Relaxed structures: P63/mmc BN(0001) on F-43m CuI(110)

10 cells of BN(0001) on 2 of CuI(110), with [1-100] along [1-10]; the film is strained by −2.4% and −4.3% in the plane and −1.8% along its normal. The learned potential PET-MAD placed the film on the substrate, for up to three pairs of terminations. DFT then relaxed up to 6 Å on each side of the interface, with the rest of the substrate held and the rest of the film rigid, and the same atoms of each slab alone.

The interface (60 B, 18 Cu, 18 I and 60 N atoms), relaxed in r2SCAN+rVV10:
156
Lattice="4.2321 0 0 0 11.9703 0 0 0 51.2" pbc="T T F"
I 2.1 1.431 6.809
I 2.1 7.417 6.809
Cu 4.214 0.667 8
Cu 4.214 6.653 8
Cu 2.138 2.717 8.991
Cu 2.138 8.703 8.991
I 0.013 4.346 9.123
I 0.013 10.332 9.123
Cu 0.006 5.941 11.124
Cu 0.006 11.926 11.124
I 2.12 1.448 11.247
I 2.12 7.434 11.247
Cu 2.116 2.993 13.321
I 0 4.489 13.321
Cu 2.116 8.978 13.321
I 0 10.474 13.321
Cu 0 0 15.437
I 2.116 1.496 15.437
Cu 0 5.985 15.437
I 2.116 7.481 15.437
Cu 2.116 2.993 17.553
I 0 4.489 17.553
Cu 2.116 8.978 17.553
I 0 10.474 17.553
I 2.096 1.4 19.6
I 2.108 7.418 19.603
Cu 4.23 5.933 19.84
Cu 4.215 11.9 19.765
I 0.093 4.211 21.727
Cu 1.784 8.757 21.809
I 4.003 10.362 21.8
Cu 2.252 2.621 21.866
Cu 0.207 6.662 22.513
Cu 4.033 0.707 22.896
I 2.312 7.271 23.803
I 1.921 1.447 24.095
N 0.927 9.12 26.828
N 3.043 10.373 26.814
B 2.342 9.132 26.887
B 0.226 10.362 26.876
N 0.928 11.577 27.134
B 0.228 7.925 27.167
N 3.045 7.922 27.164
B 2.345 11.568 27.159
B 0.229 0.759 27.595
N 3.045 0.759 27.6
N 0.929 6.754 27.579
B 2.345 6.759 27.596
N 0.928 1.92 28.039
B 2.344 1.928 28.014
B 0.229 5.588 28.002
N 3.045 5.597 28.037
B 0.227 3.14 28.267
N 3.044 3.134 28.32
N 0.929 4.383 28.314
B 2.344 4.377 28.265
N 0.161 9.159 30.269
B 2.978 9.168 30.33
B 0.861 10.398 30.349
N 2.275 10.407 30.292
B 0.862 7.961 30.593
N 2.277 7.953 30.573
N 0.159 11.605 30.625
B 2.976 11.597 30.644
N 0.161 6.799 31.017
B 2.977 6.795 31.011
B 0.861 0.789 31.07
N 2.276 0.784 31.083
B 2.978 1.966 31.45
B 0.862 5.623 31.404
N 2.276 5.635 31.439
N 0.161 1.955 31.486
B 2.978 4.414 31.645
B 0.863 3.181 31.662
N 2.276 3.178 31.697
N 0.159 4.418 31.681
N 0.919 0.798 34.685
B 2.322 0.799 34.685
B 0.205 1.996 34.685
N 3.035 1.995 34.685
N 0.919 3.192 34.685
B 2.322 3.193 34.685
B 0.205 4.39 34.685
N 3.035 4.39 34.685
N 0.919 5.587 34.685
B 2.322 5.587 34.685
B 0.205 6.784 34.685
N 3.035 6.784 34.685
N 0.919 7.981 34.685
B 2.322 7.981 34.685
B 0.205 9.178 34.685
N 3.035 9.178 34.685
N 0.919 10.375 34.685
B 2.322 10.375 34.685
B 0.205 11.572 34.685
N 3.035 11.572 34.685
B 0.916 0.8 37.861
N 2.319 0.8 37.861
N 0.203 1.997 37.861
B 3.032 1.997 37.861
B 0.916 3.194 37.861
N 2.319 3.194 37.861
N 0.203 4.391 37.861
B 3.032 4.391 37.861
B 0.916 5.588 37.861
N 2.319 5.588 37.861
N 0.203 6.785 37.861
B 3.032 6.785 37.861
B 0.916 7.982 37.861
N 2.319 7.982 37.861
N 0.203 9.179 37.861
B 3.032 9.179 37.861
B 0.916 10.376 37.861
N 2.319 10.376 37.861
N 0.203 11.573 37.861
B 3.032 11.573 37.861
N 0.921 0.771 41.116
B 2.324 0.771 41.115
B 0.208 1.968 41.115
N 3.037 1.968 41.116
N 0.921 3.165 41.116
B 2.324 3.165 41.115
B 0.208 4.362 41.115
N 3.037 4.362 41.116
N 0.921 5.559 41.116
B 2.324 5.559 41.115
B 0.208 6.756 41.115
N 3.037 6.756 41.116
N 0.921 7.953 41.116
B 2.324 7.954 41.115
B 0.208 9.15 41.115
N 3.037 9.15 41.116
N 0.921 10.347 41.116
B 2.324 10.348 41.115
B 0.208 11.545 41.115
N 3.037 11.544 41.116
B 0.909 0.798 44.396
N 2.312 0.798 44.392
N 0.196 1.995 44.392
B 3.026 1.995 44.396
B 0.909 3.192 44.396
N 2.312 3.192 44.392
N 0.196 4.389 44.392
B 3.026 4.389 44.396
B 0.909 5.586 44.396
N 2.312 5.586 44.392
N 0.196 6.783 44.392
B 3.026 6.783 44.396
B 0.909 7.98 44.396
N 2.312 7.98 44.392
N 0.196 9.177 44.392
B 3.026 9.177 44.396
B 0.909 10.374 44.396
N 2.312 10.374 44.392
N 0.196 11.571 44.392
B 3.026 11.571 44.396

The strained slab of P63/mmc BN(0001) alone (60 B and 60 N atoms), relaxed in r2SCAN+rVV10:
120
Lattice="4.2321 0 0 0 11.9703 0 0 0 30.72" pbc="T T F"
N 2.918 10.385 6.535
B 0.101 10.387 6.596
N 0.802 9.15 6.722
N 0.802 11.629 6.67
B 2.218 11.617 6.717
B 2.217 9.162 6.766
B 0.103 0.835 7.077
N 2.919 0.841 7.059
N 2.917 7.977 7.141
B 0.102 7.984 7.153
N 0.803 1.99 7.536
B 2.22 1.991 7.528
N 0.801 6.831 7.619
B 2.218 6.825 7.607
B 0.102 3.174 7.911
N 2.918 3.164 7.946
B 0.102 5.635 7.96
N 2.918 5.645 8.002
N 0.802 4.401 8.133
B 2.218 4.402 8.078
N 2.23 10.415 10.019
B 0.816 10.414 10.087
N 0.114 9.181 10.214
B 2.93 11.642 10.22
N 0.113 11.65 10.176
B 2.931 9.194 10.252
B 0.813 0.851 10.586
N 2.228 0.855 10.582
B 0.815 8.017 10.642
N 2.231 8.018 10.639
N 0.111 2.005 11.032
B 2.928 2.017 11.012
N 0.113 6.865 11.092
B 2.93 6.855 11.067
B 0.812 3.204 11.343
N 2.226 3.197 11.38
B 0.813 5.659 11.379
N 2.227 5.669 11.416
N 0.11 4.43 11.515
B 2.929 4.432 11.481
N 0.796 0.873 14.493
B 2.199 0.874 14.493
B 0.083 2.071 14.493
N 2.912 2.07 14.493
N 0.796 3.267 14.493
B 2.199 3.268 14.493
B 0.083 4.465 14.493
N 2.912 4.465 14.493
N 0.796 5.662 14.493
B 2.199 5.662 14.493
B 0.083 6.859 14.493
N 2.912 6.859 14.493
N 0.796 8.056 14.493
B 2.199 8.056 14.493
B 0.083 9.253 14.493
N 2.912 9.253 14.493
N 0.796 10.45 14.493
B 2.199 10.45 14.493
B 0.083 11.647 14.493
N 2.912 11.647 14.493
B 0.794 0.875 17.669
N 2.197 0.875 17.67
N 0.081 2.072 17.67
B 2.91 2.072 17.669
B 0.794 3.269 17.669
N 2.197 3.269 17.67
N 0.081 4.466 17.67
B 2.91 4.466 17.669
B 0.794 5.663 17.669
N 2.197 5.663 17.67
N 0.081 6.86 17.67
B 2.91 6.86 17.669
B 0.794 8.057 17.669
N 2.197 8.057 17.67
N 0.081 9.254 17.67
B 2.91 9.254 17.669
B 0.794 10.451 17.669
N 2.197 10.451 17.67
N 0.081 11.648 17.67
B 2.91 11.648 17.669
N 0.798 0.846 20.924
B 2.201 0.846 20.924
B 0.085 2.043 20.924
N 2.915 2.043 20.924
N 0.798 3.24 20.924
B 2.201 3.24 20.924
B 0.085 4.437 20.924
N 2.915 4.437 20.924
N 0.798 5.634 20.924
B 2.201 5.634 20.924
B 0.085 6.831 20.924
N 2.915 6.831 20.924
N 0.798 8.028 20.924
B 2.201 8.028 20.924
B 0.085 9.225 20.924
N 2.915 9.225 20.924
N 0.798 10.422 20.924
B 2.201 10.422 20.924
B 0.085 11.62 20.924
N 2.915 11.619 20.924
B 0.787 0.873 24.205
N 2.19 0.873 24.2
N 0.074 2.07 24.2
B 2.903 2.07 24.205
B 0.787 3.267 24.205
N 2.19 3.267 24.2
N 0.074 4.464 24.2
B 2.903 4.464 24.205
B 0.787 5.661 24.205
N 2.19 5.661 24.2
N 0.074 6.858 24.2
B 2.903 6.858 24.205
B 0.787 8.055 24.205
N 2.19 8.055 24.2
N 0.074 9.252 24.2
B 2.903 9.252 24.205
B 0.787 10.449 24.205
N 2.19 10.449 24.2
N 0.074 11.646 24.2
B 2.903 11.646 24.205
